Relaxed crystal structures

GaAlO2 (Ima2), relaxed in r2SCAN:
{"group": "Ima2", "cell": {"a": 5.484, "b": 7.593, "c": 4.871}, "sites": [["Ga", "4b", 0.25, 0.1308, 0], ["Al", "4b", 0.25, 0.6289, 0.0667], ["O", "4a", 0, 0, 0.6996], ["O", "4b", 0.25, 0.6576, 0.7119]]}
